Relaxed structures: Fm-3m SrF2(110) on P63mc InN(11-20)

3 cells of SrF2(110) on 2 of InN(11-20), with [001] along [0001]; the film is strained by +0.1% and −0.9% in the plane and +0.3% along its normal. The learned potential PET-MAD placed the film on the substrate, for up to three pairs of terminations. DFT then relaxed up to 6 Å on each side of the interface, with the rest of the substrate held and the rest of the film rigid, and the same atoms of each slab alone.

The interface (54 F, 52 In, 52 N and 27 Sr atoms), relaxed in r2SCAN+rVV10:
185
Lattice="5.723 0 0 0 12.2644 0 0 0 53.76" pbc="T T F"
N 0.712 1.997 6.853
N 3.573 4.13 6.856
N 0.712 8.13 6.853
N 3.573 10.263 6.856
In 2.737 2.245 7.102
In 5.599 3.882 7.105
In 2.737 8.377 7.102
In 5.599 10.014 7.105
In 0.01 0.993 8.605
In 2.872 5.137 8.608
In 0.01 7.125 8.605
In 2.872 11.269 8.608
N 3.57 1.031 8.65
N 0.709 5.1 8.651
N 3.57 7.163 8.65
N 0.709 11.232 8.651
N 0.695 2.032 10.407
In 2.865 2.053 10.444
In 0.003 4.077 10.445
N 3.556 4.099 10.407
N 0.695 8.164 10.407
In 2.865 8.185 10.444
In 0.003 10.209 10.445
N 3.556 10.231 10.407
In 0.011 1.022 12.186
N 3.566 1.022 12.186
N 0.705 5.11 12.186
In 2.872 5.11 12.186
In 0.011 7.154 12.186
N 3.566 7.154 12.186
N 0.705 11.242 12.186
In 2.872 11.242 12.186
N 0.705 2.044 13.956
In 2.872 2.044 13.956
In 0.011 4.088 13.956
N 3.566 4.088 13.956
N 0.705 8.176 13.956
In 2.872 8.176 13.956
In 0.011 10.22 13.956
N 3.566 10.22 13.956
In 0.011 1.022 15.727
N 3.566 1.022 15.727
N 0.705 5.11 15.727
In 2.872 5.11 15.727
In 0.011 7.154 15.727
N 3.566 7.154 15.727
N 0.705 11.242 15.727
In 2.872 11.242 15.727
N 0.705 2.044 17.497
In 2.872 2.044 17.497
In 0.011 4.088 17.497
N 3.566 4.088 17.497
N 0.705 8.176 17.497
In 2.872 8.176 17.497
In 0.011 10.22 17.497
N 3.566 10.22 17.497
In 0.011 1.022 19.267
N 3.566 1.022 19.267
N 0.705 5.11 19.267
In 2.872 5.11 19.267
In 0.011 7.154 19.267
N 3.566 7.154 19.267
N 0.705 11.242 19.267
In 2.872 11.242 19.267
N 0.705 2.044 21.037
In 2.872 2.044 21.037
In 0.011 4.088 21.037
N 3.566 4.088 21.037
N 0.705 8.176 21.037
In 2.872 8.176 21.037
In 0.011 10.22 21.037
N 3.566 10.22 21.037
In 0.011 1.022 22.807
N 3.566 1.022 22.807
N 0.705 5.11 22.807
In 2.872 5.11 22.807
In 0.011 7.154 22.807
N 3.566 7.154 22.807
N 0.705 11.242 22.807
In 2.872 11.242 22.807
In 0.007 4.033 24.519
In 5.716 10.225 24.531
N 0.697 1.995 24.596
In 2.868 2.041 24.591
N 3.566 4.093 24.584
N 0.696 8.189 24.559
In 2.865 8.161 24.592
N 3.548 10.218 24.596
N 0.769 5.117 26.22
In 5.708 7.086 26.278
N 0.7 11.224 26.342
N 3.541 1.012 26.376
In 5.705 1.014 26.428
In 2.918 5.082 26.439
N 3.538 7.164 26.419
In 2.865 11.255 26.401
In 5.574 9.88 27.738
In 0 4.014 27.825
In 2.722 2.118 28.049
N 0.608 7.987 28.099
In 2.676 8.336 28.056
N 0.638 2.047 28.163
N 3.643 4.03 28.162
N 3.574 10.282 28.191
F 0.634 4.848 29.807
F 3.258 1.151 30.021
F 2.969 8.007 30.147
Sr 5.139 6.981 30.369
Sr 4.587 11.322 30.542
Sr 4.869 2.963 30.619
F 0.117 9.31 30.684
F 0.229 0.872 30.909
F 4.011 5.074 31.207
F 3.248 11.129 32.443
F 0.558 6.967 32.473
Sr 1.849 9.061 32.504
Sr 1.855 0.923 32.607
F 3.389 2.807 32.569
F 0.586 3.082 32.579
Sr 2.087 5.046 32.558
F 0.444 11.131 32.643
F 3.358 7.191 32.691
F 0.486 0.938 34.619
F 3.359 0.887 34.604
Sr 4.816 2.978 34.605
F 0.546 5.027 34.6
F 3.393 4.986 34.61
Sr 4.804 7.051 34.587
F 0.501 9.062 34.578
F 3.332 9.153 34.595
Sr 4.779 11.121 34.617
Sr 1.938 0.918 36.645
F 0.507 2.962 36.645
F 3.369 2.962 36.645
Sr 1.938 5.006 36.645
F 0.507 7.051 36.645
F 3.369 7.051 36.645
Sr 1.938 9.095 36.645
F 0.507 11.139 36.645
F 3.369 11.139 36.645
F 0.507 0.918 38.693
F 3.369 0.918 38.693
Sr 4.8 2.962 38.693
F 0.507 5.006 38.693
F 3.369 5.006 38.693
Sr 4.8 7.051 38.693
F 0.507 9.095 38.693
F 3.369 9.095 38.693
Sr 4.8 11.139 38.693
Sr 1.938 0.918 40.741
F 0.507 2.962 40.741
F 3.369 2.962 40.741
Sr 1.938 5.006 40.741
F 0.507 7.051 40.741
F 3.369 7.051 40.741
Sr 1.938 9.095 40.741
F 0.507 11.139 40.741
F 3.369 11.139 40.741
F 0.514 0.917 42.803
F 3.366 0.917 42.803
Sr 4.8 2.963 42.768
F 0.514 5.005 42.803
F 3.366 5.005 42.803
Sr 4.8 7.051 42.768
F 0.514 9.094 42.803
F 3.366 9.093 42.803
Sr 4.8 11.139 42.768
F 0.508 2.959 44.812
F 3.366 2.96 44.813
F 0.508 7.048 44.812
F 3.366 7.048 44.813
F 0.508 11.136 44.812
F 3.366 11.136 44.813
Sr 1.938 0.915 44.896
Sr 1.938 5.004 44.896
Sr 1.938 9.092 44.896
Sr 4.799 2.958 46.731
Sr 4.799 7.046 46.731
Sr 4.799 11.134 46.731
F 0.427 0.914 46.861
F 3.453 0.914 46.861
F 0.427 5.003 46.861
F 3.453 5.002 46.861
F 0.427 9.091 46.861
F 3.453 9.09 46.861

The strained slab of Fm-3m SrF2(110) alone (54 F and 27 Sr atoms), relaxed in r2SCAN+rVV10:
81
Lattice="5.723 0 0 0 12.2644 0 0 0 30.24" pbc="T T F"
F 0.427 0.903 6.951
F 3.45 0.903 6.954
F 0.426 4.992 6.953
F 3.453 4.991 6.953
F 0.427 9.081 6.953
F 3.45 9.079 6.954
Sr 4.8 2.947 7.084
Sr 4.799 7.037 7.085
Sr 4.798 11.124 7.084
Sr 1.938 0.906 8.916
Sr 1.938 4.994 8.914
Sr 1.937 9.083 8.917
F 0.51 2.949 9.001
F 3.366 2.951 9.002
F 0.509 7.038 9.002
F 3.365 7.039 9.001
F 0.508 11.127 9.002
F 3.366 11.125 9.001
F 0.511 0.908 11.015
F 3.365 0.907 11.013
Sr 4.801 2.952 11.047
F 0.511 4.994 11.014
F 3.364 4.995 11.014
Sr 4.799 7.038 11.047
F 0.513 9.083 11.013
F 3.366 9.082 11.014
Sr 4.8 11.127 11.046
Sr 1.938 0.908 13.073
F 0.507 2.952 13.073
F 3.369 2.952 13.073
Sr 1.938 4.996 13.073
F 0.507 7.04 13.073
F 3.369 7.04 13.073
Sr 1.938 9.084 13.073
F 0.507 11.128 13.073
F 3.369 11.128 13.073
F 0.507 0.908 15.121
F 3.369 0.908 15.121
Sr 4.8 2.952 15.121
F 0.507 4.996 15.121
F 3.369 4.996 15.121
Sr 4.8 7.04 15.121
F 0.507 9.084 15.121
F 3.369 9.084 15.121
Sr 4.8 11.128 15.121
Sr 1.938 0.908 17.17
F 0.507 2.952 17.17
F 3.369 2.952 17.17
Sr 1.938 4.996 17.17
F 0.507 7.04 17.17
F 3.369 7.04 17.17
Sr 1.938 9.084 17.17
F 0.507 11.128 17.17
F 3.369 11.128 17.17
F 0.514 0.907 19.231
F 3.366 0.906 19.232
Sr 4.8 2.953 19.197
F 0.514 4.995 19.231
F 3.366 4.994 19.232
Sr 4.8 7.041 19.197
F 0.514 9.083 19.231
F 3.366 9.082 19.232
Sr 4.8 11.129 19.197
F 0.508 2.949 21.241
F 3.366 2.95 21.241
F 0.508 7.037 21.241
F 3.366 7.038 21.241
F 0.508 11.125 21.241
F 3.366 11.126 21.241
Sr 1.938 0.905 21.324
Sr 1.938 4.993 21.324
Sr 1.938 9.081 21.324
Sr 4.799 2.947 23.16
Sr 4.799 7.035 23.16
Sr 4.799 11.123 23.16
F 0.427 0.904 23.289
F 3.453 0.903 23.289
F 0.427 4.992 23.289
F 3.453 4.991 23.289
F 0.427 9.08 23.289
F 3.453 9.079 23.289
